Relaxed structures from a DFT study of one Cu atom on free-standing monolayer 1H-MoTe2 with one Mo vacancy

They can include metastable forms and reference structures, such as a clean host or a free molecule. Learned potentials proposed many of the starting structures, and made any amorphous part.

A slab (CuMo20Te42, net moment 1 μB), relaxed in r2SCAN+rVV10:
63
Lattice="15.928 3.0653 0 -10.6187 12.2614 0 0 0 18" pbc="T T F"
Te -1.769 5.17 7.14
Te 1.762 5.18 7.141
Te -5.276 11.195 7.135
Te -0.042 14.254 7.137
Te 3.516 2.035 7.231
Te 7.065 2.029 7.212
Te 5.295 5.104 7.208
Te 8.852 5.077 7.213
Te 12.41 5.089 7.229
Te 7.1 8.147 7.215
Te 10.641 8.143 7.2
Te -3.552 8.166 7.212
Te -0.012 8.168 7.207
Te 3.538 8.173 7.205
Te -1.777 11.23 7.219
Te 1.736 11.199 7.17
Te 5.314 11.181 7.194
Te 8.883 11.189 7.174
Te -8.797 11.192 7.28
Te 3.486 14.251 7.28
Te 0.001 2.094 7.381
Mo 8.87 3.013 9.001
Mo 12.224 3.01 9
Mo 5.304 3.065 9.001
Mo -1.832 3.251 9.003
Mo 1.825 3.26 9.003
Mo -3.521 6.119 9.001
Mo -0.007 6.111 9.002
Mo 3.509 6.139 9.001
Mo 7.076 6.1 9.001
Mo 10.623 6.11 9.001
Mo -5.33 9.204 9
Mo -1.78 9.181 9.001
Mo 1.75 9.191 9.001
Mo 5.318 9.169 9
Mo 8.896 9.175 9
Mo 3.49 12.101 8.999
Mo 7.132 12.102 8.999
Mo -6.916 12.212 9
Mo -3.576 12.231 9
Mo 0.015 12.268 9
Cu 5.308 14.409 8.996
Te 0.001 2.099 10.629
Te -8.8 11.194 10.715
Te 3.489 14.253 10.716
Te 3.517 2.034 10.771
Te 7.065 2.029 10.79
Te 5.295 5.104 10.794
Te 8.852 5.077 10.788
Te 12.409 5.088 10.774
Te 7.1 8.147 10.786
Te 10.641 8.143 10.802
Te -3.553 8.167 10.79
Te -0.012 8.169 10.795
Te 3.538 8.174 10.796
Te -1.777 11.231 10.782
Te 1.737 11.2 10.83
Te 5.315 11.182 10.805
Te 8.882 11.19 10.826
Te -1.77 5.171 10.864
Te 1.763 5.181 10.862
Te -5.277 11.195 10.865
Te -0.041 14.254 10.864

A slab (CuMo20Te42, net moment 1 μB), relaxed in r2SCAN+rVV10:
63
Lattice="15.928 3.0653 0 -10.6187 12.2614 0 0 0 18" pbc="T T F"
Te -1.761 5.137 7.126
Te 1.761 5.147 7.132
Te -7.002 8.109 7.115
Te -5.263 11.17 7.138
Te 1.696 11.18 7.112
Te -0.061 14.23 7.144
Te 3.548 2.024 7.205
Te 7.056 2.004 7.207
Te 5.292 5.098 7.224
Te 8.839 5.06 7.214
Te 12.37 5.079 7.206
Te -3.535 8.144 7.215
Te 0.004 8.143 7.226
Te 10.635 8.135 7.218
Te 3.541 8.17 7.202
Te 7.096 8.152 7.213
Te -1.777 11.21 7.211
Te 5.313 11.222 7.237
Te -0.003 2.028 7.422
Te -8.812 11.184 7.393
Te 3.501 14.246 7.391
Mo 5.302 3.038 9
Mo 8.842 2.985 9
Mo 12.178 3.027 9
Mo -1.881 3.229 9
Mo 1.875 3.233 9
Mo -3.495 6.099 9
Mo -0.002 6.061 9
Mo 3.484 6.137 9
Mo 7.083 6.108 9
Mo 10.611 6.087 9
Mo -5.335 9.169 9
Mo -1.773 9.174 9
Mo 1.773 9.213 9
Mo 5.315 9.16 9
Mo 8.879 9.205 9
Mo 3.372 12.054 9
Mo 7.249 12.055 9
Mo -6.874 12.23 9
Mo -3.562 12.204 9
Mo 0.021 12.227 9
Cu 5.306 15.258 9
Te -0.003 2.027 10.578
Te -8.812 11.184 10.607
Te 3.501 14.246 10.608
Te 3.548 2.024 10.795
Te 7.057 2.004 10.793
Te 5.292 5.098 10.777
Te 8.839 5.06 10.787
Te 12.37 5.079 10.794
Te -3.535 8.144 10.786
Te 0.004 8.143 10.774
Te 10.635 8.135 10.783
Te 3.541 8.17 10.798
Te 7.096 8.152 10.787
Te -1.777 11.21 10.79
Te 5.313 11.222 10.763
Te -1.761 5.137 10.875
Te 1.761 5.147 10.869
Te -7.002 8.109 10.885
Te -5.263 11.17 10.862
Te 1.697 11.18 10.888
Te -0.061 14.23 10.856

A slab (CuMo20Te42, net moment 1 μB), relaxed in r2SCAN+rVV10:
63
Lattice="15.928 3.0653 0 -10.6187 12.2614 0 0 0 18" pbc="T T F"
Te -0.005 2.318 7.036
Te -1.798 5.216 7.165
Te 1.79 5.216 7.17
Te -5.294 11.204 7.245
Te -0.026 14.264 7.232
Te 3.536 2.014 7.252
Te 7.072 2.031 7.273
Te 5.302 5.119 7.26
Te 8.841 5.085 7.271
Te 12.391 5.075 7.256
Te -7.075 8.174 7.294
Te -3.563 8.198 7.285
Te -0.001 8.215 7.255
Te 3.555 8.215 7.282
Te 7.081 8.179 7.3
Te 10.617 8.168 7.262
Te -1.77 11.251 7.296
Te 1.769 11.258 7.283
Te 5.317 11.258 7.37
Te -8.911 11.291 7.536
Te 3.607 14.365 7.537
Mo -1.783 3.209 8.94
Mo 1.784 3.199 8.937
Mo 5.296 3.072 9.045
Mo -0.007 6.137 9.009
Mo 10.619 6.119 9.046
Mo 8.858 3.029 9.069
Mo 12.223 3.025 9.11
Mo -3.535 6.138 9.054
Mo 7.078 6.114 9.068
Mo 3.525 6.159 9.054
Mo -5.326 9.208 9.104
Mo -1.773 9.196 9.068
Mo 1.759 9.209 9.078
Mo 5.313 9.185 9.114
Mo 8.878 9.19 9.086
Mo -6.927 12.236 9.117
Mo -3.567 12.247 9.079
Mo 0.013 12.278 9.098
Mo 3.47 12.152 9.175
Mo 7.155 12.151 9.18
Cu 5.315 14.709 9.386
Te -0.003 1.921 10.541
Te 3.471 2.085 10.808
Te -1.747 5.115 10.84
Te 1.742 5.117 10.832
Te 12.456 5.138 10.8
Te -0.01 8.148 10.847
Te 7.045 2.05 10.855
Te 5.291 5.106 10.851
Te 8.862 5.093 10.851
Te 7.101 8.143 10.876
Te 10.65 8.141 10.861
Te -3.527 8.16 10.867
Te 3.521 8.159 10.881
Te -1.781 11.233 10.865
Te 1.698 11.178 10.948
Te -7.006 8.103 10.952
Te -8.689 11.149 10.964
Te -5.254 11.214 10.956
Te 5.311 11.188 10.952
Te 3.383 14.218 10.951
Te -0.07 14.276 10.954

A slab (CuMo20Te42, net moment 1 μB), relaxed in r2SCAN+rVV10:
63
Lattice="15.928 3.0653 0 -10.6187 12.2614 0 0 0 18" pbc="T T F"
Te -1.763 5.153 7.136
Te -7.031 8.158 7.137
Te 1.699 11.203 7.136
Te -0.076 14.257 7.135
Te 7.063 2.037 7.205
Te 3.57 2.072 7.196
Te 5.307 5.135 7.213
Te 8.845 5.093 7.206
Te 12.395 5.089 7.229
Te 1.78 5.157 7.176
Te -3.545 8.166 7.219
Te -0.004 8.161 7.209
Te 3.539 8.203 7.198
Te 7.089 8.187 7.212
Te 10.623 8.163 7.21
Te -5.276 11.226 7.17
Te -1.777 11.227 7.205
Te 5.302 11.261 7.224
Te 0.002 2.1 7.286
Te -8.795 11.215 7.287
Te 3.473 14.271 7.366
Cu 0.774 0.447 9.008
Mo 8.842 3.029 8.999
Mo 12.176 3.008 8.995
Mo 5.312 3.082 9.001
Mo -1.821 3.225 9.001
Mo 1.866 3.186 9.003
Mo -3.511 6.107 9
Mo -0.012 6.106 9
Mo 7.091 6.137 8.999
Mo 10.607 6.12 8.999
Mo 3.52 6.176 9
Mo -5.34 9.201 9
Mo -1.767 9.19 8.999
Mo 1.754 9.213 8.999
Mo 5.309 9.204 8.999
Mo 8.87 9.234 8.999
Mo 3.395 12.11 8.995
Mo 7.192 12.138 9
Mo -3.542 12.241 9
Mo -6.931 12.294 9.002
Mo 0.004 12.26 8.998
Te 3.485 14.278 10.613
Te 0.002 2.107 10.723
Te -8.789 11.211 10.722
Te 7.065 2.037 10.794
Te 3.572 2.073 10.808
Te 5.307 5.136 10.787
Te 8.846 5.093 10.792
Te 12.394 5.086 10.767
Te 1.781 5.16 10.826
Te -3.544 8.166 10.78
Te -0.003 8.163 10.79
Te 3.539 8.205 10.8
Te 7.089 8.187 10.786
Te 10.623 8.162 10.789
Te -5.273 11.225 10.831
Te -1.775 11.228 10.793
Te 5.299 11.262 10.772
Te -1.763 5.154 10.865
Te -7.03 8.157 10.863
Te 1.701 11.206 10.859
Te -0.072 14.257 10.859

A slab (CuMo20Te42, net moment 3 μB), relaxed in r2SCAN+rVV10:
63
Lattice="15.928 3.0653 0 -10.6187 12.2614 0 0 0 18" pbc="T T F"
Te 3.53 2.045 7.21
Te 7.063 2.043 7.204
Te 5.302 5.119 7.206
Te 8.843 5.1 7.206
Te 12.39 5.103 7.213
Te -1.775 5.153 7.16
Te 1.77 5.156 7.164
Te -7.04 8.151 7.162
Te -3.544 8.179 7.21
Te -0.003 8.171 7.208
Te 3.543 8.188 7.203
Te 7.089 8.176 7.207
Te 10.626 8.165 7.202
Te -5.273 11.223 7.162
Te -1.767 11.241 7.21
Te 1.734 11.216 7.163
Te 5.312 11.247 7.211
Te -0.044 14.283 7.161
Te -0.006 2.098 7.277
Te -8.805 11.215 7.277
Te 3.493 14.28 7.279
Cu 0.005 0.001 9.001
Mo 8.842 3.042 9
Mo 12.247 3.046 9
Mo 5.303 3.075 9
Mo -1.828 3.194 9
Mo 1.82 3.191 9
Mo -3.531 6.132 9
Mo -0.005 6.115 9
Mo 3.522 6.148 9
Mo 7.078 6.13 9
Mo 10.61 6.126 9
Mo -5.325 9.208 9
Mo -1.77 9.196 8.999
Mo 1.762 9.204 9
Mo 5.316 9.196 9
Mo 8.872 9.205 9
Mo 3.46 12.151 9.001
Mo 7.162 12.152 9
Mo -6.945 12.252 9
Mo -3.546 12.252 9
Mo 0.014 12.27 9
Te -0.006 2.098 10.724
Te -8.804 11.214 10.724
Te 3.493 14.28 10.723
Te 3.531 2.045 10.79
Te 7.064 2.042 10.797
Te 5.302 5.119 10.795
Te 8.843 5.099 10.794
Te 12.39 5.103 10.788
Te -1.775 5.154 10.84
Te 1.77 5.156 10.836
Te -7.039 8.151 10.838
Te -3.543 8.179 10.79
Te -0.004 8.171 10.791
Te 3.543 8.188 10.797
Te 7.089 8.176 10.793
Te 10.626 8.165 10.798
Te -5.273 11.223 10.838
Te -1.767 11.24 10.79
Te 1.734 11.216 10.838
Te 5.312 11.247 10.79
Te -0.044 14.283 10.84
